Relaxed structures from a DFT study of TaCl5 adsorbed on β-Si3N4(0001) with 6.0 OH and 6.0 NH per nm²

They can include metastable forms and reference structures, such as a clean host or a free molecule. Learned potentials proposed many of the starting structures, and made any amorphous part.

A slab (Cl5H36N60O9Si45Ta), relaxed in r2SCAN+rVV10 with the first 60 atoms held:
156
Lattice="13.1581 0 0 -6.5791 11.3953 0 0 0 29" pbc="T T F"
H 10.907 0.976 5
H 6.859 1.361 5
H 1.971 1.461 5
H 4.328 4.775 5
H 0.28 5.159 5
H 8.55 5.26 5
H -2.251 8.573 5
H 6.859 8.957 5
H 1.971 9.058 5
H 4.546 1.866 5.36
H -0.657 2.727 5.36
H 9.268 3.005 5.359
H -2.033 5.664 5.36
H 5.922 6.525 5.36
H 2.689 6.803 5.359
H 4.546 9.463 5.36
H -0.657 10.323 5.36
H -3.89 10.602 5.359
N 8.772 0 6.197
Si 10.487 0.212 6.197
Si 7.731 1.379 6.197
Si 1.52 2.207 6.197
N -0.203 2.392 6.197
N 4.609 2.426 6.197
N 8.752 2.779 6.197
N 2.193 3.798 6.197
Si 3.908 4.011 6.197
Si 1.152 5.177 6.197
Si 8.099 6.006 6.197
N -1.97 6.225 6.197
N 6.376 6.191 6.197
N 2.173 6.577 6.197
N -4.386 7.597 6.197
Si -2.672 7.809 6.197
Si 7.731 8.975 6.197
Si 1.52 9.804 6.197
N -0.203 9.989 6.197
N 4.609 10.023 6.197
N -4.406 10.375 6.197
N 4.386 0 7.649
N 10.985 1.02 7.649
N 1.97 1.372 7.649
N 6.782 1.406 7.649
Si 5.059 1.591 7.649
Si -1.152 2.42 7.649
Si 9.251 3.586 7.649
N -2.193 3.799 7.649
N 4.406 4.818 7.649
N 0.203 5.205 7.649
N 8.549 5.171 7.649
Si -1.52 5.389 7.649
Si 5.427 6.218 7.649
Si 2.672 7.384 7.649
N 4.386 7.597 7.649
N -2.173 8.617 7.649
N 1.97 8.969 7.649
N 6.782 9.003 7.649
Si 5.059 9.188 7.649
Si -1.152 10.017 7.649
Si -3.908 11.183 7.649
N 8.766 -0.001 9.103
Si 10.484 0.206 9.098
Si 7.737 1.389 9.098
Si 1.501 2.211 9.106
N -0.22 2.388 9.102
N 4.608 2.406 9.102
N 8.756 2.792 9.097
N 2.193 3.795 9.122
Si 3.913 4 9.1
Si 1.164 5.192 9.1
Si 8.083 6.004 9.094
N -1.963 6.209 9.099
N 6.36 6.201 9.098
N 2.194 6.588 9.097
N -4.386 7.595 9.109
Si -2.666 7.792 9.091
Si 7.736 8.975 9.096
Si 1.508 9.807 9.097
N -0.221 9.994 9.099
N 4.622 10.017 9.101
N -4.39 10.383 9.114
N 10.953 1.02 10.539
N 6.794 1.426 10.548
N 4.414 4.803 10.544
N 0.223 5.229 10.543
N 8.526 5.172 10.54
N -2.182 8.61 10.539
N 1.948 8.973 10.541
Si -3.888 11.235 10.529
N 1.949 1.378 10.576
Si 5.083 1.604 10.574
Si -1.171 2.399 10.568
Si 9.241 3.597 10.563
N 10.958 3.794 10.649
Si -1.494 5.368 10.555
Si 5.413 6.213 10.562
Si 2.674 7.408 10.562
N 6.803 9.017 10.553
Si 5.071 9.209 10.577
Si -1.149 10.001 10.566
N 4.391 0 10.681
N 4.396 7.612 10.663
N -0.159 2.412 11.935
Si 10.458 0.248 12.018
Si 7.722 1.359 12.019
Si 1.52 2.242 12.047
N 4.568 2.472 11.961
N 8.733 2.748 11.977
Si 3.885 4.043 12.019
Si 1.143 5.176 12.023
Si 8.131 6.012 12
N -2.005 6.228 11.952
N 6.434 6.233 11.951
N 2.188 6.535 11.951
Si -2.66 7.796 11.992
Si 7.679 8.872 12.023
Si 1.554 9.812 12.015
N -0.16 10 11.969
N 4.599 10.104 11.953
N 8.758 0.004 12.096
N -4.359 7.6 12.088
N -4.431 10.36 12.052
N 2.19 3.816 12.152
H -2.433 5.614 12.644
H 2.932 6.479 12.644
H -3.606 10.147 12.641
H -0.467 10.699 12.646
H -4.876 11.108 12.624
H 4.234 1.865 12.707
H 9.494 2.666 12.653
H 6.078 6.849 12.679
H -0.609 2.767 12.773
H 4.45 9.519 12.768
H -0.534 5.876 13.234
H -1.309 8.994 13.245
O 10.831 1.18 13.299
O 1.954 1.337 13.332
O 6.771 1.267 13.341
H 8.462 4.271 13.288
O 4.335 4.934 13.308
H 5.277 5.145 13.327
O 0.182 5.231 13.325
O 8.656 5.221 13.322
H 1.842 8.067 13.322
O -2.223 8.669 13.287
O 6.732 8.815 13.321
O 2.061 9.009 13.334
H 6.123 1.968 13.471
H 11.566 0.917 13.881
H 6.645 9.57 13.94
Cl 6.443 11.266 15.09
Cl -3.514 10.594 15.164
Ta 1.932 1.249 15.329
Cl 3.898 2.474 15.382
Cl 0.485 3.062 15.37
Cl 1.818 1.046 17.619

A slab (Cl5H36N60O9Si45Ta), relaxed in r2SCAN+rVV10 with the first 60 atoms held:
156
Lattice="13.1581 0 0 -6.5791 11.3953 0 0 0 29" pbc="T T F"
H 10.907 0.976 5
H 6.859 1.361 5
H 1.971 1.461 5
H 4.328 4.775 5
H 0.28 5.159 5
H 8.55 5.26 5
H -2.251 8.573 5
H 6.859 8.957 5
H 1.971 9.058 5
H 4.546 1.866 5.36
H -0.657 2.727 5.36
H 9.268 3.005 5.359
H -2.033 5.664 5.36
H 5.922 6.525 5.36
H 2.689 6.803 5.359
H 4.546 9.463 5.36
H -0.657 10.323 5.36
H -3.89 10.602 5.359
N 8.772 0 6.197
Si 10.487 0.212 6.197
Si 7.731 1.379 6.197
Si 1.52 2.207 6.197
N -0.203 2.392 6.197
N 4.609 2.426 6.197
N 8.752 2.779 6.197
N 2.193 3.798 6.197
Si 3.908 4.011 6.197
Si 1.152 5.177 6.197
Si 8.099 6.006 6.197
N -1.97 6.225 6.197
N 6.376 6.191 6.197
N 2.173 6.577 6.197
N -4.386 7.597 6.197
Si -2.672 7.809 6.197
Si 7.731 8.975 6.197
Si 1.52 9.804 6.197
N -0.203 9.989 6.197
N 4.609 10.023 6.197
N -4.406 10.375 6.197
N 4.386 0 7.649
N 10.985 1.02 7.649
N 1.97 1.372 7.649
N 6.782 1.406 7.649
Si 5.059 1.591 7.649
Si -1.152 2.42 7.649
Si 9.251 3.586 7.649
N -2.193 3.799 7.649
N 4.406 4.818 7.649
N 0.203 5.205 7.649
N 8.549 5.171 7.649
Si -1.52 5.389 7.649
Si 5.427 6.218 7.649
Si 2.672 7.384 7.649
N 4.386 7.597 7.649
N -2.173 8.617 7.649
N 1.97 8.969 7.649
N 6.782 9.003 7.649
Si 5.059 9.188 7.649
Si -1.152 10.017 7.649
Si -3.908 11.183 7.649
Si 10.484 0.207 9.096
Si 7.74 1.389 9.097
Si 1.5 2.209 9.108
N -0.22 2.392 9.101
N 4.607 2.403 9.103
N 8.76 2.794 9.097
N 2.193 3.792 9.121
Si 3.912 3.997 9.098
Si 1.163 5.19 9.101
Si 8.084 6.006 9.092
N -1.958 6.213 9.103
N 6.36 6.199 9.097
N 2.193 6.587 9.1
N -4.384 7.596 9.11
Si -2.664 7.795 9.094
Si 7.737 8.974 9.093
Si 1.508 9.805 9.099
N -0.221 9.992 9.099
N 4.618 10.015 9.098
N -4.391 10.382 9.113
N 2.188 11.394 9.1
N 10.955 1.029 10.531
N 6.798 1.427 10.545
N 4.415 4.798 10.541
N 0.226 5.228 10.55
N 8.534 5.179 10.537
N -2.185 8.616 10.544
N 1.944 8.97 10.544
N 6.796 9.007 10.543
Si -3.886 11.231 10.53
N 1.938 1.367 10.579
Si 5.087 1.601 10.574
Si -1.171 2.408 10.566
Si 9.249 3.604 10.559
Si -1.488 5.385 10.567
Si 5.412 6.208 10.559
Si 2.667 7.404 10.57
Si 5.062 9.203 10.569
Si -1.147 10.003 10.568
N -2.193 3.808 10.656
N 4.39 7.604 10.664
N -2.188 11.394 10.675
N -0.164 2.414 11.941
N 6.434 6.224 11.948
N 4.598 10.108 11.931
Si 10.462 0.245 12.006
Si 7.738 1.368 12.008
N 4.579 2.46 11.962
N 8.745 2.757 11.968
Si 3.895 4.025 12.014
Si 1.15 5.155 12.025
Si 8.133 6.011 11.999
N -1.984 6.255 11.973
N 2.174 6.531 11.967
Si -2.663 7.815 12.005
Si 7.669 8.869 12.006
Si 1.556 9.818 12.016
N -0.16 10.006 11.971
N 8.766 0.007 12.074
Si 1.518 2.23 12.05
N 2.2 3.8 12.128
N -4.364 7.603 12.098
N -4.431 10.354 12.054
H 9.508 2.662 12.639
H -3.601 10.123 12.63
H -0.467 10.706 12.648
H -4.873 11.091 12.64
H 4.304 1.85 12.733
H -0.58 2.884 12.74
H -2.412 5.638 12.661
H 2.923 6.477 12.656
H 6.083 6.855 12.666
H 4.566 9.561 12.783
O 10.793 1.143 13.316
H 8.475 4.27 13.281
O 4.36 4.91 13.302
O 0.202 5.113 13.347
H 5.298 5.143 13.278
O 8.661 5.221 13.321
H 1.839 8.079 13.328
O -2.297 8.736 13.299
O 6.64 8.851 13.253
O 2.059 9.02 13.339
H -1.383 9.057 13.313
O 1.919 1.342 13.356
O 6.839 1.273 13.354
H -0.486 5.789 13.353
H 6.17 1.94 13.531
H 11.647 1.13 13.772
H 6.978 9.21 14.097
Cl 4.368 0.697 14.94
Ta 2.104 1.279 15.346
Cl -4.893 10.277 15.312
Cl 2.535 3.529 15.437
Cl -0.233 1.618 15.495
Cl 2.348 1.095 17.631
